Relaxed crystal structures

Co2GeSi2 (P-3m1), relaxed in r2SCAN:
{"group": "P-3m1", "cell": {"a": 3.899, "c": 4.651}, "sites": [["Ge", "1a", 0, 0, 0], ["Co", "2d", "1/3", "2/3", 0.1618], ["Si", "2d", "1/3", "2/3", 0.643]]}
